Relaxed structures from a DFT study of interstitial H in amorphous In2O3

They can include metastable forms and reference structures, such as a clean host or a free molecule. Learned potentials proposed many of the starting structures, and made any amorphous part.

A periodic cell (HIn72O108, charge +1), relaxed in r2SCAN:
181
Lattice="13.4333 0 0 0 13.4333 0 0 0 13.4333" pbc="T T T"
In 13.094 8.042 0.009
O 11.956 0.336 0.17
O 6.827 3.071 0.249
In 9.928 6.69 0.197
In 9.78 10.062 0.186
In 2.056 10.786 0.181
In 7.535 1.145 0.351
O 1.059 3.975 0.385
O 5.567 7.38 0.387
O 3.945 4.691 0.749
In 12.56 4.772 0.868
In 12.627 11.803 0.913
O 3.015 12.439 0.923
O 11.183 8.4 1.048
O 0.505 9.625 1.082
O 5.987 13.372 1.29
In 2.727 2.898 1.412
In 7.964 4.406 1.352
In 7.277 8.317 1.444
O 1.101 1.419 1.488
O 3.436 9.626 1.524
O 6.083 10.11 1.454
In 10.554 1.111 1.661
O 12.043 2.86 1.7
O 8.428 6.538 1.768
In 7.495 11.779 1.756
O 0.105 6.528 1.94
O 10.898 5.432 1.971
O 8.669 9.905 1.982
In 4.882 6.222 2.071
In 1.917 8.273 2.066
O 8.614 0.265 2.152
O 11.005 11.63 2.284
O 9.185 3.005 2.383
O 6.365 4.899 2.641
O 0.382 12.12 2.603
In 2.103 13.242 2.634
O 3.555 1.467 2.77
O 2.992 6.633 2.823
In 11.59 7.218 2.779
In 4.696 10.462 3.054
In 13.414 2.18 3.233
O 1.797 3.579 3.207
In 5.277 0.385 3.318
O 6.319 7.649 3.332
O 11.718 0.848 3.422
O 6.425 2.116 3.353
In 10.172 10.057 3.441
In 1.215 5.576 3.499
In 10.715 3.888 3.569
O 6.324 11.88 3.562
O 3.618 12.181 3.8
In 8.333 1.585 3.932
O 9.994 7.963 3.943
In 8.159 6.72 4.032
O 1.367 8.801 4.015
In 12.279 12.379 4.028
O 12.704 3.895 4.34
O 1.246 0.929 4.471
In 6.044 3.919 4.454
In 2.986 2.366 4.633
O 12.514 6.954 4.584
O 11.918 10.424 4.592
O 9.574 5.251 4.779
O 4.686 9.425 4.865
O 8.99 10.743 4.944
O 9.949 2.434 4.963
O 4.116 4.089 5.114
In 13.015 8.883 5.236
O 4.559 0.98 5.398
In 7.247 11.718 5.424
O 7.873 0.236 5.465
O 1.44 5.642 5.479
O 6.788 5.692 5.474
In 2.746 8.877 5.531
In 5.857 7.781 5.622
O 7.186 2.88 5.885
In 10.807 6.649 5.862
O 8.005 7.963 5.948
In 3.643 12.359 5.934
O 12.335 13.103 6.136
In 0.174 4.161 6.336
In 10.882 1.454 6.466
O 1.963 2.818 6.453
In 3.201 5.281 6.537
O 3.825 7.316 6.51
O 2.463 10.712 6.51
In 0.64 0.816 6.58
In 8.424 4.297 6.612
In 9.278 9.566 6.635
In 6.374 1.068 6.677
O 11.241 8.517 6.715
O 5.55 12.171 6.719
O 0.874 8.572 6.796
O 12.684 2.401 7.116
O 12.272 5.642 7.119
O 2.49 0.079 7.228
O 7.745 10.929 7.325
O 9.552 5.886 7.458
O 9.844 3.028 7.78
In 3.221 1.878 7.857
O 1.498 5.24 7.948
O 6.033 8.144 7.853
In 0.402 6.961 7.995
O 10.42 10.925 8.027
O 10.35 0.232 8.078
In 7.8 7.016 8.098
O 5.228 2.128 8.153
In 1.554 10.105 8.3
In 12.029 12.279 8.295
In 5.978 10.71 8.383
O 7.552 0.632 8.508
In 10.985 4.642 8.494
O 4.089 5.204 8.524
O 7.343 4.866 8.565
O 9.096 8.557 8.617
O 0.176 0.301 8.744
In 4.141 7.773 8.711
In 11.167 9.004 8.828
In 8.841 12.107 8.755
O 12.919 10.323 8.897
O 4.191 9.915 9.021
O 1.985 8.114 9.105
In 5.595 4.027 9.304
In 9.309 1.612 9.363
O 2.115 2.654 9.421
O 12.817 4.106 9.472
In 13.002 2.085 9.63
O 12.425 7.266 9.578
In 2.325 4.8 9.77
O 5.519 12.346 9.754
O 1.875 11.341 9.893
In 6.096 0.905 10.005
O 7.687 10.703 9.987
H 12.856 7.821 10.311
O 7.683 6.998 10.372
O 10.376 5.007 10.472
O 12.141 12.462 10.521
O 11.092 1.741 10.623
In 3.822 11.358 10.614
O 8.993 13.113 10.634
O 5.011 2.523 10.713
O 8.376 2.909 10.717
In 8.229 5.007 10.717
O 3.954 7.107 10.739
In 8.489 8.909 10.767
O 10.605 9.371 10.845
In 0.91 12.907 10.806
In 12.461 5.371 11.084
O 1.122 5.942 11.122
In 2.08 8.076 11.245
In 12.42 10.497 11.199
In 2.844 2.013 11.301
O 6.114 4.989 11.325
O 3.094 13.356 11.338
O 0.68 1.512 11.473
O 0.042 8.723 11.497
O 3.176 4.151 11.579
In 5.859 7.06 11.623
In 7.07 11.865 11.594
O 6.317 9.064 11.714
In 10.677 13.287 11.877
In 10.121 3.154 12.003
O 6.446 0.442 12.063
O 3.085 9.774 12.061
O 5.101 11.49 12.383
O 12.115 3.652 12.49
O 0.485 11.684 12.55
In 5.137 3.612 12.637
O 11.228 11.236 12.839
O 9.039 4.888 12.905
O 11.965 6.354 12.865
O 8.754 8.336 12.941
In 2.285 5.434 12.975
O 9.56 1.434 13.16
O 3.795 1.974 13.238
In 4.906 9.536 13.221
O 8.33 11.646 13.242
In 4.481 13.361 13.187
In 13.263 1.996 13.348
O 1.853 7.418 13.371

A periodic cell (HIn72O108, charge +1), relaxed in HSE06:
181
Lattice="13.4333 0 0 0 13.4333 0 0 0 13.4333" pbc="T T T"
O 11.937 0.355 0.147
O 6.841 3.069 0.237
In 9.937 6.734 0.208
In 2.039 10.766 0.189
In 7.532 1.136 0.349
O 1.055 3.957 0.381
O 5.58 7.379 0.39
In 9.844 10.178 0.386
O 3.934 4.67 0.729
In 12.557 4.763 0.873
In 12.592 11.84 0.868
O 2.998 12.421 0.92
O 11.229 8.334 1.065
O 0.538 9.565 1.072
In 7.971 4.416 1.335
O 5.972 13.386 1.306
In 2.725 2.866 1.395
In 7.273 8.332 1.45
O 1.098 1.404 1.476
O 3.42 9.62 1.536
O 6.038 10.113 1.478
In 10.532 1.184 1.624
O 12.048 2.842 1.683
O 8.424 6.537 1.752
In 7.443 11.775 1.785
O 10.918 5.416 1.997
In 4.909 6.209 2.043
O 0.136 6.471 1.974
O 10.925 11.294 2.021
O 8.62 0.278 2.145
In 1.919 8.26 2.07
O 8.575 9.898 2.086
O 9.185 3.029 2.38
O 6.351 4.862 2.615
O 0.362 12.096 2.559
In 2.092 13.223 2.62
O 3.54 1.442 2.774
O 3.03 6.635 2.789
In 11.622 7.193 2.79
In 4.67 10.453 3.073
In 13.388 2.143 3.212
O 1.806 3.536 3.188
In 5.268 0.391 3.336
O 11.746 0.711 3.287
O 6.332 7.614 3.323
O 6.421 2.106 3.391
In 1.323 5.537 3.447
In 10.136 10.032 3.501
In 10.693 3.908 3.593
O 6.295 11.89 3.591
O 3.584 12.163 3.815
In 8.333 1.571 3.911
O 9.999 7.948 3.93
In 8.169 6.739 4.032
O 1.372 8.789 4.024
In 12.412 12.393 4.1
O 12.673 3.818 4.337
In 6.043 3.924 4.446
O 1.204 0.896 4.453
O 11.939 10.459 4.543
In 2.976 2.351 4.626
O 12.481 6.989 4.617
O 9.569 5.257 4.809
O 4.668 9.369 4.845
O 10.013 2.324 4.872
O 8.996 10.78 4.997
O 4.116 4.068 5.121
In 13.007 8.901 5.221
O 4.551 0.983 5.403
O 1.451 5.589 5.429
In 7.243 11.749 5.444
O 7.824 0.264 5.46
O 6.79 5.694 5.454
In 2.738 8.867 5.542
In 5.857 7.756 5.629
O 7.205 2.921 5.889
In 10.786 6.677 5.879
O 7.994 7.985 5.939
In 3.627 12.357 5.937
O 12.374 13.108 6.145
In 0.15 4.172 6.293
O 1.95 2.793 6.436
In 10.874 1.503 6.488
In 3.192 5.273 6.532
O 3.792 7.305 6.521
O 2.488 10.687 6.54
In 0.641 0.855 6.596
In 6.378 1.126 6.678
In 8.362 4.375 6.652
O 11.199 8.559 6.694
In 9.227 9.585 6.674
O 5.528 12.158 6.706
O 0.839 8.578 6.794
O 12.675 2.425 7.088
O 12.258 5.644 7.111
O 2.486 0.094 7.204
O 7.733 10.982 7.365
O 9.536 5.919 7.482
In 3.235 1.88 7.833
O 9.827 3.063 7.76
O 6.014 8.04 7.829
O 1.481 5.245 7.918
In 0.408 6.963 7.99
O 10.417 10.963 8.04
O 10.36 0.266 8.069
O 5.225 2.131 8.16
In 7.807 7.051 8.162
In 1.521 10.114 8.3
In 12.03 12.307 8.296
In 5.97 10.821 8.402
O 7.551 0.658 8.518
In 10.983 4.653 8.487
O 4.049 5.114 8.513
O 7.322 4.902 8.6
O 9.08 8.601 8.627
O 0.167 0.334 8.734
In 4.139 7.815 8.706
In 11.171 9.025 8.788
In 8.857 12.118 8.798
O 12.915 10.351 8.868
O 1.996 8.145 9.099
O 4.269 9.924 9.062
In 5.586 4.035 9.326
In 9.314 1.632 9.357
O 2.142 2.622 9.413
O 12.805 4.088 9.477
O 12.44 7.281 9.545
In 12.996 2.079 9.66
In 2.293 4.751 9.737
O 5.498 12.376 9.78
O 1.894 11.362 9.871
In 6.129 0.903 10.032
O 7.715 10.73 10.051
H 12.857 7.826 10.278
O 7.728 7.035 10.429
O 10.386 5.021 10.457
O 12.182 12.468 10.505
O 11.093 1.752 10.619
In 3.816 11.355 10.632
O 9.025 13.161 10.622
O 5.051 2.52 10.725
O 8.408 2.945 10.703
In 8.238 5.032 10.742
O 3.984 7.145 10.715
In 8.551 8.946 10.838
O 10.655 9.34 10.782
In 0.916 12.897 10.816
In 12.461 5.358 11.083
O 1.125 5.915 11.084
In 2.088 8.061 11.242
In 12.405 10.489 11.183
In 2.865 1.998 11.29
O 6.116 5.014 11.336
O 3.084 13.349 11.36
O 0.69 1.503 11.475
O 0.057 8.732 11.492
O 3.173 4.13 11.552
In 5.87 7.09 11.621
In 7.053 11.827 11.663
O 6.345 9.076 11.791
In 10.701 13.294 11.847
In 10.124 3.166 11.998
O 6.458 0.412 12.077
O 3.078 9.764 12.073
O 5.077 11.487 12.397
O 12.112 3.645 12.492
In 5.145 3.615 12.638
O 0.479 11.672 12.56
O 11.193 11.275 12.742
O 9.063 4.921 12.903
In 2.276 5.395 12.945
O 11.984 6.332 12.865
O 8.846 8.447 12.997
O 9.547 1.464 13.151
O 3.805 1.964 13.229
In 4.889 9.535 13.244
In 4.469 13.35 13.206
In 13.267 1.995 13.34
O 1.849 7.368 13.342
O 8.303 11.663 13.308
In 13.107 8.021 13.42

A periodic cell (HIn72O108, charge -1), relaxed in r2SCAN:
181
Lattice="13.4333 0 0 0 13.4333 0 0 0 13.4333" pbc="T T T"
In 9.758 9.98 0.003
In 13.119 8.032 0.131
O 11.982 0.34 0.173
In 9.907 6.656 0.207
In 2.065 10.775 0.174
In 7.554 1.159 0.349
O 6.808 3.067 0.268
O 5.547 7.379 0.33
O 1.081 4.005 0.41
O 3.959 4.694 0.73
In 12.563 4.776 0.858
In 12.644 11.809 0.957
O 3.031 12.422 0.953
O 11.16 8.419 1.059
O 0.538 9.659 1.178
O 6.005 13.373 1.297
In 2.735 2.906 1.414
In 7.959 4.389 1.378
In 7.304 8.309 1.404
O 6.112 10.112 1.436
O 1.117 1.423 1.502
O 3.479 9.646 1.531
In 10.576 1.077 1.646
O 12.071 2.859 1.678
In 7.528 11.765 1.723
O 8.438 6.507 1.798
O 0.089 6.543 1.933
O 8.728 9.927 1.907
O 10.901 5.416 1.98
O 8.618 0.264 2.141
In 4.908 6.238 2.052
In 1.973 8.31 2.104
O 11.007 11.79 2.338
O 9.209 2.994 2.414
O 6.351 4.882 2.634
O 0.361 12.217 2.656
In 2.135 13.249 2.66
O 3.585 1.476 2.765
O 3.019 6.639 2.815
In 11.544 7.222 2.779
In 4.742 10.459 3.071
In 13.425 2.179 3.238
O 1.799 3.58 3.2
O 6.318 7.68 3.245
In 5.319 0.405 3.321
O 6.483 2.136 3.392
In 1.249 5.582 3.449
In 10.191 10.101 3.386
O 11.628 0.97 3.475
In 10.726 3.893 3.578
O 6.375 11.874 3.56
O 3.658 12.186 3.831
In 8.392 1.585 3.92
O 9.968 8.003 3.933
In 8.137 6.768 4.038
O 1.399 8.836 4.044
In 12.236 12.462 4.052
O 12.697 3.889 4.318
O 1.284 0.967 4.506
In 6.066 3.952 4.484
O 11.938 10.445 4.527
In 3.013 2.382 4.636
O 12.499 7.002 4.557
O 9.565 5.284 4.748
O 4.693 9.37 4.854
O 4.111 4.149 5.015
O 9.06 10.749 4.955
O 9.861 2.58 5.127
In 13.003 8.912 5.232
O 4.62 1.009 5.355
O 1.427 5.682 5.425
O 6.723 5.782 5.422
In 7.328 11.74 5.411
O 7.943 0.267 5.462
In 2.746 8.9 5.585
In 5.837 7.764 5.661
In 10.799 6.678 5.843
O 7.125 2.954 5.996
O 8.006 8.001 5.959
In 3.675 12.439 5.977
O 12.29 13.279 6.032
In 0.18 4.201 6.293
O 2.021 2.985 6.429
In 10.961 1.503 6.506
In 3.15 5.265 6.503
In 0.672 0.798 6.649
In 8.655 4.135 6.566
O 3.779 7.304 6.578
O 2.662 10.71 6.613
In 6.416 1.057 6.684
In 9.328 9.565 6.671
O 5.625 12.251 6.703
O 11.236 8.509 6.754
O 0.846 8.616 6.797
O 12.262 5.615 6.997
O 12.783 2.432 7.135
O 2.592 0.276 7.231
O 7.805 10.966 7.319
H 0.149 11.512 7.259
O 9.539 5.86 7.426
In 3.272 2.149 7.89
O 10.014 3.066 7.886
O 6.004 8.028 7.857
O 1.499 5.446 7.962
O 10.436 0.206 8.096
In 7.783 6.94 8.063
In 0.295 7.085 8.102
O 10.461 10.853 8.115
O 5.301 1.988 8.213
In 1.324 10.257 8.233
In 12.114 12.168 8.282
O 3.897 4.468 8.359
In 6.046 10.882 8.4
O 7.649 0.617 8.511
O 7.368 4.813 8.584
In 11.078 4.844 8.56
In 4.068 7.993 8.689
O 9.044 8.516 8.652
O 0.156 0.323 8.785
In 8.936 12.118 8.775
In 11.096 8.813 9.009
O 1.942 8.296 9.11
O 4.342 10.018 9.08
O 12.814 10.008 9.195
In 5.635 3.958 9.287
In 9.393 1.61 9.378
O 12.099 6.934 9.403
O 1.974 2.599 9.452
O 12.887 4.163 9.546
In 13.053 2.135 9.639
In 2.181 4.74 9.753
O 5.538 12.426 9.801
O 1.859 11.367 9.881
In 6.192 0.956 10.016
O 7.691 10.743 9.972
O 7.636 6.943 10.369
O 10.337 4.943 10.536
O 12.15 12.389 10.523
O 3.91 7.053 10.593
In 3.808 11.397 10.616
O 11.14 1.73 10.663
O 4.983 2.495 10.73
O 8.35 2.844 10.727
In 8.204 4.956 10.719
O 9.032 13.114 10.665
In 8.342 8.883 10.755
In 0.872 12.896 10.832
In 12.446 5.55 11.073
O 1.129 6.01 11.135
O 10.425 9.335 11.065
In 2.008 8.101 11.228
In 2.829 1.987 11.302
O 6.076 4.954 11.306
In 12.388 10.422 11.266
O 3.083 13.333 11.397
O 0.682 1.488 11.521
O 3.12 4.136 11.554
In 5.785 7.026 11.558
O 6.27 9.035 11.64
In 7.073 11.909 11.575
O 0.067 8.759 11.705
In 10.73 13.283 11.877
In 10.162 3.17 11.998
O 6.461 0.467 12.085
O 3.101 9.767 12.051
O 5.117 11.491 12.386
O 12.148 3.688 12.484
In 5.119 3.592 12.631
O 0.493 11.708 12.607
O 9.018 4.851 12.933
O 11.936 6.376 12.912
O 11.243 11.246 12.897
In 2.296 5.452 12.961
O 8.633 8.244 12.993
O 9.58 1.451 13.172
O 3.788 1.967 13.246
In 4.92 9.533 13.209
O 8.328 11.607 13.197
In 4.483 13.355 13.204
In 13.271 2.02 13.361
O 1.915 7.429 13.414

A periodic cell (HIn72O108, charge -1), relaxed in HSE06:
181
Lattice="13.4333 0 0 0 13.4333 0 0 0 13.4333" pbc="T T T"
O 11.963 0.352 0.149
In 13.148 8.014 0.146
In 9.774 10.032 0.133
In 9.925 6.672 0.217
In 2.064 10.773 0.19
In 7.556 1.164 0.325
O 6.822 3.07 0.255
O 5.566 7.394 0.318
O 1.086 3.999 0.392
O 3.954 4.687 0.698
In 12.574 4.774 0.858
In 12.63 11.846 0.933
O 3.028 12.422 0.955
O 11.193 8.393 1.083
O 0.587 9.617 1.189
O 6.005 13.397 1.298
In 2.731 2.89 1.392
In 7.969 4.398 1.36
In 7.319 8.323 1.392
O 6.111 10.128 1.448
O 1.117 1.419 1.484
O 3.497 9.655 1.546
In 10.566 1.164 1.605
O 12.091 2.853 1.645
In 7.506 11.785 1.739
O 8.446 6.498 1.78
O 10.926 5.406 1.995
In 4.948 6.243 2.019
O 0.106 6.51 1.96
O 8.705 9.948 1.967
O 8.629 0.283 2.122
In 2.005 8.319 2.116
O 11.025 11.671 2.317
O 9.22 3.011 2.414
O 6.34 4.85 2.598
O 0.354 12.226 2.629
In 2.133 13.247 2.656
O 3.579 1.472 2.76
O 3.067 6.652 2.776
In 11.556 7.203 2.794
In 4.756 10.452 3.09
In 13.409 2.154 3.215
O 1.799 3.567 3.17
O 6.338 7.676 3.183
In 5.313 0.422 3.326
O 11.621 0.926 3.395
O 6.49 2.134 3.435
In 1.355 5.572 3.402
In 10.176 10.076 3.449
In 10.707 3.912 3.598
O 6.369 11.897 3.576
O 3.651 12.175 3.837
In 8.401 1.57 3.893
O 9.953 7.988 3.917
In 8.123 6.793 4.036
In 12.223 12.44 4.013
O 1.415 8.805 4.064
O 12.653 3.808 4.325
O 1.279 0.979 4.483
In 6.055 3.968 4.474
In 3 2.387 4.625
O 12.456 7.028 4.588
O 11.937 10.445 4.563
O 9.552 5.291 4.763
O 4.694 9.327 4.848
O 4.102 4.147 5.012
O 9.034 10.747 4.991
O 9.848 2.555 5.124
In 13.01 8.912 5.233
O 4.609 1.018 5.349
O 1.421 5.643 5.38
O 6.682 5.812 5.35
In 7.328 11.776 5.429
O 7.908 0.301 5.46
In 2.749 8.908 5.604
In 5.82 7.74 5.703
In 10.78 6.68 5.869
O 7.092 3.019 6.034
O 7.977 8.004 5.968
In 3.666 12.441 5.969
O 12.28 13.298 5.973
In 0.158 4.196 6.249
O 2.024 3.003 6.416
In 10.971 1.499 6.506
In 8.693 4.106 6.548
In 3.126 5.256 6.501
In 0.643 0.784 6.626
O 3.738 7.303 6.593
O 2.665 10.707 6.629
In 6.402 1.109 6.677
In 9.277 9.563 6.703
O 5.609 12.266 6.695
O 11.181 8.51 6.761
O 0.823 8.626 6.813
O 12.238 5.583 6.987
O 12.79 2.426 7.112
O 2.562 0.284 7.18
O 7.788 11.002 7.342
H 0.125 11.527 7.262
O 9.518 5.832 7.437
In 3.253 2.138 7.862
O 10.026 3.057 7.881
O 1.478 5.45 7.942
O 5.976 7.892 7.871
O 10.434 0.207 8.088
In 7.788 6.919 8.109
In 0.318 7.098 8.124
O 10.449 10.861 8.126
O 5.269 1.986 8.216
In 1.309 10.265 8.239
In 12.104 12.157 8.303
O 3.86 4.464 8.363
In 6.037 10.969 8.414
O 7.639 0.639 8.524
O 7.338 4.822 8.645
In 11.091 4.827 8.559
In 4.067 8 8.708
O 9.017 8.517 8.655
O 0.132 0.316 8.771
In 8.943 12.122 8.795
In 11.089 8.8 8.979
O 1.952 8.312 9.125
O 4.4 10.013 9.102
O 12.811 9.994 9.192
In 5.593 3.983 9.298
In 9.397 1.608 9.377
O 1.98 2.553 9.442
O 12.117 6.93 9.386
In 13.057 2.112 9.642
O 12.904 4.139 9.563
In 2.103 4.683 9.724
O 5.508 12.45 9.813
O 1.878 11.387 9.864
In 6.182 0.96 10.013
O 7.695 10.771 9.999
O 7.674 6.957 10.426
O 10.35 4.951 10.52
O 12.172 12.364 10.534
O 3.939 7.121 10.627
In 3.807 11.39 10.626
O 11.152 1.728 10.651
O 5.007 2.505 10.736
O 8.401 2.862 10.729
In 8.201 4.956 10.732
O 9.066 13.125 10.661
In 8.373 8.907 10.78
In 0.873 12.873 10.852
O 10.454 9.304 10.992
In 12.444 5.555 11.067
O 1.127 6.005 11.104
In 2.02 8.101 11.245
In 2.842 1.973 11.293
O 6.067 4.974 11.322
In 12.355 10.381 11.253
O 3.085 13.328 11.41
O 0.688 1.467 11.517
O 3.092 4.114 11.513
In 5.809 7.053 11.565
In 7.073 11.899 11.607
O 0.092 8.781 11.739
O 6.321 9.051 11.694
In 10.755 13.295 11.852
In 10.18 3.185 11.979
O 6.479 0.455 12.074
O 3.106 9.777 12.073
O 5.117 11.499 12.388
O 12.152 3.691 12.481
In 5.126 3.596 12.631
O 0.499 11.711 12.633
O 9.043 4.871 12.929
In 2.297 5.427 12.923
O 11.955 6.372 12.916
O 11.238 11.229 12.88
O 8.701 8.304 13.032
O 9.574 1.484 13.158
O 3.8 1.965 13.233
In 4.93 9.548 13.221
O 8.319 11.616 13.232
In 4.478 13.351 13.212
In 13.278 2.024 13.345
O 1.917 7.391 13.4

A periodic cell (HIn72O108, charge +1), relaxed in r2SCAN:
181
Lattice="13.4333 0 0 0 13.4333 0 0 0 13.4333" pbc="T T T"
O 11.947 0.337 0.148
In 13.109 8.038 0.067
In 9.895 6.727 0.213
In 2.051 10.78 0.189
O 6.815 3.07 0.277
In 7.548 1.15 0.358
O 1.055 3.982 0.406
O 5.56 7.381 0.412
In 9.855 10.185 0.377
O 3.949 4.681 0.756
In 12.529 4.782 0.825
In 12.614 11.807 0.867
O 3.033 12.428 0.924
O 11.179 8.385 1.074
O 0.519 9.634 1.114
O 5.988 13.387 1.308
In 2.722 2.888 1.407
In 7.962 4.417 1.355
O 1.097 1.409 1.468
In 7.247 8.346 1.478
O 3.433 9.627 1.538
O 6.05 10.135 1.455
In 10.543 1.156 1.63
O 12.028 2.855 1.685
O 8.401 6.567 1.769
In 7.472 11.79 1.787
O 0.086 6.508 1.915
O 10.879 5.431 1.959
O 10.904 11.345 2.008
In 4.875 6.21 2.086
In 1.932 8.271 2.082
O 8.584 9.894 2.089
O 8.628 0.273 2.163
O 9.177 3.015 2.386
O 0.375 12.102 2.564
In 2.102 13.233 2.617
O 6.384 4.917 2.675
O 3.551 1.454 2.774
O 2.983 6.614 2.833
In 11.578 7.214 2.775
In 4.679 10.469 3.068
In 13.403 2.153 3.206
O 1.809 3.548 3.209
In 5.279 0.388 3.338
O 11.749 0.736 3.327
O 6.421 2.119 3.386
O 6.293 7.656 3.36
In 1.193 5.542 3.465
In 10.148 10.041 3.499
In 10.713 3.902 3.563
O 6.314 11.881 3.592
O 3.603 12.184 3.811
In 8.342 1.588 3.938
In 8.129 6.714 4.042
O 9.975 7.937 3.966
O 1.379 8.832 4.019
In 12.438 12.404 4.116
O 12.719 3.885 4.288
O 1.206 0.875 4.461
In 6.058 3.926 4.482
O 11.953 10.456 4.523
In 2.988 2.356 4.629
O 12.53 6.981 4.554
O 9.55 5.236 4.778
O 10.032 2.361 4.899
O 4.669 9.444 4.887
O 9.04 10.791 5.025
O 4.136 4.054 5.172
In 13.025 8.9 5.226
O 4.56 0.975 5.422
O 1.467 5.608 5.437
O 7.857 0.239 5.467
O 6.779 5.713 5.507
In 7.251 11.716 5.452
In 5.853 7.813 5.643
In 2.735 8.869 5.552
In 10.798 6.663 5.817
O 7.254 2.892 5.878
In 3.641 12.34 5.945
O 7.982 8.011 5.981
O 12.386 13.07 6.181
In 0.187 4.143 6.296
O 1.951 2.768 6.437
In 10.883 1.513 6.513
In 3.203 5.305 6.536
O 3.841 7.33 6.527
O 2.422 10.712 6.512
In 0.67 0.818 6.613
In 6.392 1.099 6.678
In 8.416 4.347 6.662
O 11.223 8.553 6.651
In 9.273 9.587 6.713
O 5.543 12.127 6.724
O 0.854 8.54 6.804
O 12.252 5.581 6.971
O 12.707 2.394 7.115
O 2.517 0.064 7.261
O 9.536 5.961 7.449
O 7.752 10.956 7.379
In 3.254 1.879 7.838
O 9.883 3.102 7.796
O 1.493 5.243 7.92
O 6.028 8.204 7.904
In 0.339 6.934 8.031
O 10.356 0.244 8.079
O 5.253 2.159 8.148
In 7.796 7.063 8.133
O 10.44 10.897 8.147
In 1.57 10.077 8.317
In 12.04 12.276 8.302
In 5.962 10.7 8.393
O 7.565 0.654 8.508
In 11.017 4.807 8.506
O 4.082 5.24 8.538
O 7.328 4.899 8.578
In 4.128 7.77 8.738
O 9.128 8.57 8.701
O 0.192 0.333 8.757
In 11.258 8.876 8.78
In 8.85 12.126 8.788
O 12.928 10.273 8.913
O 4.149 9.931 9.021
O 1.971 8.094 9.11
In 5.577 4.045 9.315
In 9.321 1.656 9.355
O 2.149 2.667 9.396
O 12.171 7.008 9.359
O 12.827 4.146 9.479
In 12.99 2.132 9.617
In 2.298 4.806 9.76
O 5.542 12.338 9.765
O 1.833 11.31 9.939
In 6.121 0.91 10.015
O 7.734 10.707 10.056
O 7.653 6.992 10.405
O 10.34 4.981 10.499
O 12.178 12.474 10.487
O 11.097 1.742 10.618
In 3.813 11.363 10.622
O 8.99 13.14 10.646
O 5.018 2.52 10.713
O 8.351 2.9 10.724
In 8.21 4.999 10.73
O 3.933 7.119 10.764
In 8.396 8.899 10.845
In 0.947 12.97 10.778
O 10.715 9.16 10.886
In 12.454 5.531 11.011
O 1.135 5.965 11.124
In 12.605 10.541 11.164
In 2.858 2.033 11.285
O 6.098 4.98 11.337
In 2.035 8.073 11.253
H 11.09 8.351 11.265
O 3.108 13.371 11.31
O 0.694 1.554 11.459
O 3.175 4.161 11.572
O 0.06 8.763 11.601
In 7.087 11.885 11.636
In 5.817 7.036 11.657
O 6.295 9.041 11.733
In 10.698 13.281 11.852
In 10.141 3.188 11.981
O 6.442 0.454 12.078
O 3.081 9.774 12.066
O 5.105 11.494 12.384
O 12.131 3.683 12.467
In 5.137 3.6 12.648
O 0.523 11.749 12.556
O 11.242 11.213 12.689
O 11.919 6.408 12.833
O 9.018 4.914 12.918
In 2.282 5.43 12.978
O 8.828 8.453 12.954
O 9.559 1.469 13.148
O 3.79 1.968 13.234
In 4.885 9.541 13.23
In 4.488 13.364 13.194
In 13.257 2.012 13.327
O 8.339 11.687 13.295
O 1.87 7.409 13.399
